Relaxed structures: P4/nmm TaMoN(001) on Fm-3m Cu(111)

3 cells of TaMoN(001) on 5 of Cu(111), with [110] along [1-21]; the film is strained by +0.6% and −3.2% in the plane and +1.0% along its normal. The learned potential PET-MAD placed the film on the substrate, for up to three pairs of terminations. DFT then relaxed up to 6 Å on each side of the interface, with the rest of the substrate held and the rest of the film rigid, and the same atoms of each slab alone.

The interface (30 Cu, 12 Mo, 12 N and 12 Ta atoms), relaxed in r2SCAN+rVV10:
66
Lattice="0 4.3716 0 -6.3098 -2.1858 0 0 0 40.32" pbc="T T F"
Cu -5.047 -1.462 7.035
Cu -3.785 0.724 7.035
Cu -1.261 0.724 7.035
Cu -2.523 2.909 7.035
Cu 0.001 2.909 7.035
Cu -3.786 -0.734 9.062
Cu -5.048 1.452 9.062
Cu -2.524 1.452 9.062
Cu 0 1.452 9.062
Cu -1.262 3.638 9.062
Cu -6.305 -2.184 11.095
Cu -5.043 0.002 11.095
Cu -2.519 0.002 11.095
Cu -3.781 2.188 11.095
Cu -1.257 2.188 11.095
Cu -5.04 -1.436 13.138
Cu -1.277 0.75 13.138
Cu -0.004 2.948 13.121
Cu -3.781 0.727 13.158
Cu -2.535 2.913 13.159
Cu -6.309 -0.672 15.122
Cu -5.029 1.491 15.157
Cu -1.279 3.676 15.158
Cu -3.764 -0.73 15.252
Cu -2.542 1.455 15.254
Cu -6.309 -2.141 17.084
Cu -5.053 0.041 17.172
Cu -1.253 2.225 17.176
Cu -2.493 0.032 17.402
Cu -3.816 2.219 17.398
N -2.12 -0.037 19.61
N -4.209 2.148 19.609
N -0.01 2.147 19.627
Ta -4.22 -0.04 19.827
Ta -2.11 2.146 19.828
Ta -0.01 4.33 19.793
Mo -2.112 -0.033 21.786
Mo -4.218 2.152 21.786
Mo -0.01 2.152 21.792
Mo -4.217 -0.033 23.296
Mo -2.114 2.153 23.296
Mo -0.011 4.339 23.3
Ta -2.112 -0.033 25.151
Ta -4.216 2.153 25.151
Ta -0.009 2.153 25.151
N -4.216 -0.033 25.498
N -2.113 2.153 25.498
N -0.01 4.338 25.498
N -2.113 -0.033 27.429
N -4.216 2.153 27.429
N -0.009 2.153 27.429
Ta -4.216 -0.033 27.774
Ta -2.112 2.153 27.774
Ta -0.009 4.339 27.774
Mo -2.118 -0.037 29.616
Mo -4.221 2.149 29.616
Mo -0.015 2.149 29.616
Mo -4.22 -0.037 31.123
Mo -2.117 2.149 31.123
Mo -0.013 4.335 31.123
Ta -2.115 -0.035 32.971
Ta -4.218 2.15 32.971
Ta -0.012 2.15 32.971
N -4.218 -0.037 33.342
N -2.115 2.149 33.342
N -0.012 4.335 33.342

The strained slab of P4/nmm TaMoN(001) alone (12 Mo, 12 N and 12 Ta atoms), relaxed in r2SCAN+rVV10:
36
Lattice="0 4.3716 0 -6.3098 -2.1858 0 0 0 26.88" pbc="T T F"
N -2.116 -0.022 6.534
N -4.22 2.164 6.534
N -0.013 2.164 6.534
Ta -4.219 -0.021 6.928
Ta -2.116 2.165 6.928
Ta -0.013 4.35 6.928
Mo -2.116 -0.023 8.757
Mo -4.22 2.163 8.757
Mo -0.013 2.163 8.757
Mo -4.22 -0.023 10.281
Mo -2.116 2.163 10.281
Mo -0.013 4.349 10.281
Ta -2.116 -0.022 12.129
Ta -4.22 2.164 12.129
Ta -0.013 2.164 12.129
N -4.22 -0.022 12.476
N -2.117 2.163 12.476
N -0.014 4.349 12.476
N -2.117 -0.022 14.407
N -4.22 2.164 14.407
N -0.013 2.164 14.407
Ta -4.22 -0.022 14.751
Ta -2.116 2.164 14.751
Ta -0.013 4.349 14.751
Mo -2.122 -0.026 16.594
Mo -4.225 2.16 16.594
Mo -0.019 2.16 16.594
Mo -4.224 -0.026 18.101
Mo -2.12 2.16 18.101
Mo -0.017 4.346 18.101
Ta -2.119 -0.025 19.949
Ta -4.222 2.161 19.949
Ta -0.016 2.161 19.949
N -4.222 -0.026 20.32
N -2.119 2.16 20.32
N -0.016 4.346 20.32
